Relaxed structures: Fm-3m ScN(100) on P63/mmc MoTe2(0001)

8 cells of ScN(100) on 7 of MoTe2(0001), with [01-1] along [1-100]; the film is strained by −2.6% and −3.6% in the plane and +1.6% along its normal. The learned potential PET-MAD placed the film on the substrate, for up to three pairs of terminations. DFT then relaxed up to 6 Å on each side of the interface, with the rest of the substrate held and the rest of the film rigid, and the same atoms of each slab alone.

The interface (28 Mo, 80 N, 80 Sc and 56 Te atoms), relaxed in r2SCAN+rVV10:
244
Lattice="0 6.1415 0 -12.4104 -3.0708 0 0 0 61.44" pbc="T T F"
Te -10.642 -2.047 6.51
Te -8.87 1.024 6.51
Te -5.324 1.024 6.51
Te -1.778 1.024 6.51
Te -7.097 4.094 6.51
Te -3.551 4.094 6.51
Te -0.005 4.094 6.51
Mo -8.872 -1.023 8.3
Mo -5.326 -1.023 8.3
Mo -10.644 2.048 8.3
Mo -7.099 2.048 8.3
Mo -3.553 2.048 8.3
Mo -0.007 2.048 8.3
Mo -1.78 5.119 8.3
Te -10.643 -2.047 10.094
Te -8.87 1.023 10.094
Te -5.325 1.024 10.094
Te -1.779 1.024 10.094
Te -7.098 4.094 10.094
Te -3.552 4.094 10.094
Te -0.006 4.094 10.094
Te -8.865 -1.024 13.572
Te -5.319 -1.024 13.572
Te -10.637 2.047 13.572
Te -7.092 2.047 13.572
Te -3.546 2.047 13.572
Te 0 2.047 13.572
Te -1.773 5.118 13.572
Mo -10.637 -2.047 15.367
Mo -8.865 1.024 15.367
Mo -5.319 1.024 15.367
Mo -1.773 1.024 15.367
Mo -7.092 4.094 15.367
Mo -3.546 4.094 15.367
Mo 0 4.094 15.367
Te -8.865 -1.024 17.162
Te -5.319 -1.024 17.162
Te -10.637 2.047 17.162
Te -7.092 2.047 17.162
Te -3.546 2.047 17.162
Te 0 2.047 17.162
Te -1.773 5.118 17.162
Te -10.637 -2.047 20.691
Te -8.865 1.024 20.691
Te -5.319 1.024 20.691
Te -1.773 1.024 20.691
Te -7.092 4.094 20.691
Te -3.546 4.094 20.691
Te 0 4.094 20.691
Mo -8.865 -1.024 22.486
Mo -5.319 -1.024 22.486
Mo -10.637 2.047 22.486
Mo -7.092 2.047 22.486
Mo -3.546 2.047 22.486
Mo 0 2.047 22.486
Mo -1.773 5.118 22.486
Te -10.637 -2.047 24.282
Te -8.865 1.024 24.282
Te -5.319 1.024 24.282
Te -1.773 1.024 24.282
Te -7.092 4.094 24.282
Te -3.546 4.094 24.282
Te 0 4.094 24.282
Te -12.405 -1.031 27.749
Te -8.862 -1.037 27.75
Te -7.078 2.035 27.749
Te -3.536 2.04 27.749
Te -5.315 -1.041 27.758
Te -10.625 2.03 27.757
Te -1.765 5.1 27.762
Mo -10.639 -2.059 29.543
Mo -8.843 1.007 29.547
Mo -5.302 1.012 29.543
Mo -1.765 1.015 29.542
Mo -7.097 4.077 29.548
Mo -12.395 1.005 29.556
Mo -3.544 4.076 29.557
Te -8.878 -1.038 31.334
Te -5.332 -1.03 31.333
Te -10.606 2.04 31.333
Te -7.063 2.032 31.335
Te -3.531 2.026 31.339
Te 0 2.027 31.338
Te -1.762 5.115 31.333
N -11.093 -2.58 34.587
Sc -9.534 -1.046 34.557
Sc -6.429 -1.046 34.565
N -11.095 0.487 34.588
N -7.991 0.489 34.584
N -4.886 0.491 34.589
N -1.784 0.491 34.592
Sc -9.551 2.025 34.563
Sc -6.445 2.025 34.557
Sc -3.338 2.024 34.559
Sc -0.231 2.024 34.558
N -7.988 3.559 34.584
N -4.885 3.557 34.588
N -1.785 3.556 34.592
Sc -3.332 5.095 34.579
Sc -0.238 5.095 34.578
Sc -11.091 -2.581 36.805
N -9.539 -1.048 36.805
N -6.437 -1.048 36.801
Sc -11.091 0.485 36.805
Sc -7.989 0.488 36.803
Sc -4.888 0.49 36.805
Sc -1.784 0.491 36.808
N -9.542 2.023 36.801
N -6.44 2.023 36.806
N -3.336 2.023 36.812
N -0.232 2.022 36.812
Sc -7.99 3.558 36.803
Sc -4.888 3.556 36.805
Sc -1.784 3.554 36.808
N -3.336 5.094 36.8
N -0.233 5.094 36.8
N -11.091 -2.585 39.092
Sc -9.54 -1.049 39.084
Sc -6.438 -1.049 39.084
N -11.092 0.487 39.092
N -7.989 0.487 39.091
N -4.887 0.486 39.092
N -1.784 0.486 39.093
Sc -9.541 2.022 39.084
Sc -6.439 2.022 39.084
Sc -3.336 2.022 39.085
Sc -0.232 2.022 39.085
N -7.989 3.557 39.091
N -4.887 3.558 39.092
N -1.784 3.558 39.093
Sc -3.336 5.093 39.086
Sc -0.233 5.093 39.086
Sc -11.092 -2.584 41.364
N -9.54 -1.049 41.364
N -6.438 -1.049 41.364
Sc -11.092 0.487 41.364
Sc -7.989 0.487 41.364
Sc -4.886 0.487 41.364
Sc -1.784 0.487 41.364
N -9.54 2.022 41.364
N -6.438 2.022 41.364
N -3.335 2.022 41.364
N -0.233 2.022 41.364
Sc -7.989 3.557 41.364
Sc -4.886 3.557 41.364
Sc -1.784 3.557 41.364
N -3.335 5.093 41.364
N -0.233 5.093 41.364
N -11.092 -2.584 43.652
Sc -9.54 -1.049 43.652
Sc -6.438 -1.049 43.652
N -11.092 0.487 43.652
N -7.989 0.487 43.652
N -4.886 0.487 43.652
N -1.784 0.487 43.652
Sc -9.54 2.022 43.652
Sc -6.438 2.022 43.652
Sc -3.335 2.022 43.652
Sc -0.233 2.022 43.652
N -7.989 3.557 43.652
N -4.886 3.557 43.652
N -1.784 3.557 43.652
Sc -3.335 5.093 43.652
Sc -0.233 5.093 43.652
Sc -11.092 -2.584 45.941
N -9.54 -1.049 45.941
N -6.438 -1.049 45.941
Sc -11.092 0.487 45.941
Sc -7.989 0.487 45.941
Sc -4.886 0.487 45.941
Sc -1.784 0.487 45.941
N -9.54 2.022 45.941
N -6.438 2.022 45.941
N -3.335 2.022 45.941
N -0.233 2.022 45.941
Sc -7.989 3.557 45.941
Sc -4.886 3.557 45.941
Sc -1.784 3.557 45.941
N -3.335 5.093 45.941
N -0.233 5.093 45.941
N -11.092 -2.584 48.229
Sc -9.54 -1.049 48.229
Sc -6.438 -1.049 48.229
N -11.092 0.487 48.229
N -7.989 0.487 48.229
N -4.886 0.487 48.229
N -1.784 0.487 48.229
Sc -9.54 2.022 48.229
Sc -6.438 2.022 48.229
Sc -3.335 2.022 48.229
Sc -0.233 2.022 48.229
N -7.989 3.557 48.229
N -4.886 3.557 48.229
N -1.784 3.557 48.229
Sc -3.335 5.093 48.229
Sc -0.233 5.093 48.229
Sc -11.092 -2.584 50.517
N -9.54 -1.049 50.517
N -6.438 -1.049 50.517
Sc -11.092 0.487 50.517
Sc -7.989 0.487 50.517
Sc -4.886 0.487 50.517
Sc -1.784 0.487 50.517
N -9.54 2.022 50.517
N -6.438 2.022 50.517
N -3.335 2.022 50.517
N -0.233 2.022 50.517
Sc -7.989 3.557 50.517
Sc -4.886 3.557 50.517
Sc -1.784 3.557 50.517
N -3.335 5.093 50.517
N -0.233 5.093 50.517
N -11.092 -2.585 52.776
Sc -9.538 -1.049 52.761
Sc -6.436 -1.049 52.761
N -11.092 0.486 52.776
N -7.989 0.486 52.776
N -4.887 0.486 52.776
N -1.784 0.486 52.776
Sc -9.538 2.022 52.761
Sc -6.436 2.022 52.761
Sc -3.333 2.022 52.761
Sc -0.231 2.022 52.761
N -7.989 3.557 52.776
N -4.887 3.557 52.776
N -1.784 3.557 52.776
Sc -3.333 5.093 52.761
Sc -0.231 5.092 52.761
Sc -11.091 -2.586 54.976
N -9.54 -1.049 54.999
N -6.437 -1.049 54.999
Sc -11.091 0.485 54.976
Sc -7.989 0.485 54.976
Sc -4.886 0.485 54.976
Sc -1.784 0.485 54.976
N -9.54 2.021 54.999
N -6.437 2.021 54.999
N -3.335 2.021 54.999
N -0.232 2.021 54.999
Sc -7.989 3.556 54.976
Sc -4.886 3.556 54.976
Sc -1.784 3.556 54.976
N -3.335 5.092 54.999
N -0.232 5.092 54.999

The strained slab of Fm-3m ScN(100) alone (80 N and 80 Sc atoms), relaxed in r2SCAN+rVV10:
160
Lattice="0 6.1415 0 -12.4104 -3.0708 0 0 0 33.6" pbc="T T F"
N -11.091 -2.591 6.566
Sc -9.54 -1.056 6.567
Sc -6.437 -1.056 6.567
N -11.091 0.479 6.566
N -7.989 0.479 6.566
N -4.886 0.479 6.566
N -1.783 0.479 6.566
Sc -9.54 2.014 6.567
Sc -6.437 2.014 6.567
Sc -3.335 2.014 6.567
Sc -0.232 2.014 6.567
N -7.989 3.55 6.566
N -4.886 3.55 6.566
N -1.783 3.55 6.566
Sc -3.335 5.085 6.567
Sc -0.232 5.085 6.567
Sc -11.091 -2.592 8.795
N -9.54 -1.056 8.789
N -6.437 -1.056 8.789
Sc -11.091 0.479 8.795
Sc -7.989 0.479 8.796
Sc -4.886 0.479 8.796
Sc -1.783 0.479 8.795
N -9.54 2.015 8.789
N -6.437 2.014 8.789
N -3.335 2.014 8.789
N -0.232 2.014 8.789
Sc -7.989 3.55 8.795
Sc -4.886 3.55 8.795
Sc -1.783 3.55 8.795
N -3.335 5.085 8.789
N -0.232 5.085 8.789
N -11.091 -2.592 11.073
Sc -9.54 -1.056 11.073
Sc -6.437 -1.056 11.074
N -11.091 0.479 11.073
N -7.989 0.479 11.073
N -4.886 0.479 11.073
N -1.783 0.479 11.073
Sc -9.54 2.014 11.073
Sc -6.437 2.014 11.073
Sc -3.335 2.014 11.073
Sc -0.232 2.014 11.074
N -7.989 3.55 11.073
N -4.886 3.55 11.073
N -1.783 3.55 11.073
Sc -3.335 5.085 11.074
Sc -0.232 5.085 11.074
Sc -11.091 -2.592 13.347
N -9.54 -1.056 13.347
N -6.437 -1.056 13.347
Sc -11.091 0.479 13.347
Sc -7.989 0.479 13.347
Sc -4.886 0.479 13.347
Sc -1.783 0.479 13.347
N -9.54 2.015 13.347
N -6.437 2.014 13.347
N -3.335 2.014 13.347
N -0.232 2.014 13.347
Sc -7.989 3.55 13.347
Sc -4.886 3.55 13.347
Sc -1.783 3.55 13.347
N -3.335 5.085 13.347
N -0.232 5.085 13.347
N -11.091 -2.592 15.635
Sc -9.54 -1.056 15.635
Sc -6.437 -1.056 15.635
N -11.091 0.479 15.635
N -7.989 0.479 15.635
N -4.886 0.479 15.635
N -1.783 0.479 15.635
Sc -9.54 2.015 15.635
Sc -6.437 2.014 15.635
Sc -3.335 2.014 15.635
Sc -0.232 2.014 15.635
N -7.989 3.55 15.635
N -4.886 3.55 15.635
N -1.783 3.55 15.635
Sc -3.335 5.085 15.635
Sc -0.232 5.085 15.635
Sc -11.091 -2.592 17.923
N -9.54 -1.056 17.923
N -6.437 -1.056 17.923
Sc -11.091 0.479 17.923
Sc -7.989 0.479 17.923
Sc -4.886 0.479 17.923
Sc -1.783 0.479 17.923
N -9.54 2.015 17.923
N -6.437 2.014 17.923
N -3.335 2.014 17.923
N -0.232 2.014 17.923
Sc -7.989 3.55 17.923
Sc -4.886 3.55 17.923
Sc -1.783 3.55 17.923
N -3.335 5.085 17.923
N -0.232 5.085 17.923
N -11.091 -2.592 20.212
Sc -9.54 -1.056 20.212
Sc -6.437 -1.056 20.212
N -11.091 0.479 20.212
N -7.989 0.479 20.212
N -4.886 0.479 20.212
N -1.783 0.479 20.212
Sc -9.54 2.015 20.212
Sc -6.437 2.014 20.212
Sc -3.335 2.014 20.212
Sc -0.232 2.014 20.212
N -7.989 3.55 20.212
N -4.886 3.55 20.212
N -1.783 3.55 20.212
Sc -3.335 5.085 20.212
Sc -0.232 5.085 20.212
Sc -11.091 -2.592 22.5
N -9.54 -1.056 22.5
N -6.437 -1.056 22.5
Sc -11.091 0.479 22.5
Sc -7.989 0.479 22.5
Sc -4.886 0.479 22.5
Sc -1.783 0.479 22.5
N -9.54 2.015 22.5
N -6.437 2.014 22.5
N -3.335 2.014 22.5
N -0.232 2.014 22.5
Sc -7.989 3.55 22.5
Sc -4.886 3.55 22.5
Sc -1.783 3.55 22.5
N -3.335 5.085 22.5
N -0.232 5.085 22.5
Sc -9.538 -1.057 24.744
Sc -6.435 -1.057 24.744
Sc -9.538 2.014 24.744
Sc -6.435 2.014 24.744
Sc -3.333 2.014 24.744
Sc -0.23 2.014 24.744
Sc -3.333 5.085 24.744
Sc -0.23 5.085 24.744
N -11.091 -2.592 24.759
N -11.091 0.478 24.759
N -7.989 0.479 24.759
N -4.886 0.478 24.759
N -1.784 0.479 24.759
N -7.989 3.549 24.759
N -4.886 3.549 24.759
N -1.784 3.549 24.759
Sc -11.091 -2.593 26.958
N -9.539 -1.057 26.982
N -6.437 -1.057 26.982
Sc -11.091 0.477 26.958
Sc -7.988 0.477 26.958
Sc -4.886 0.477 26.958
Sc -1.783 0.477 26.958
N -9.539 2.014 26.982
N -6.437 2.014 26.982
N -3.334 2.014 26.982
N -0.231 2.014 26.982
Sc -7.988 3.548 26.958
Sc -4.886 3.548 26.958
Sc -1.783 3.548 26.958
N -3.334 5.085 26.982
N -0.231 5.085 26.982
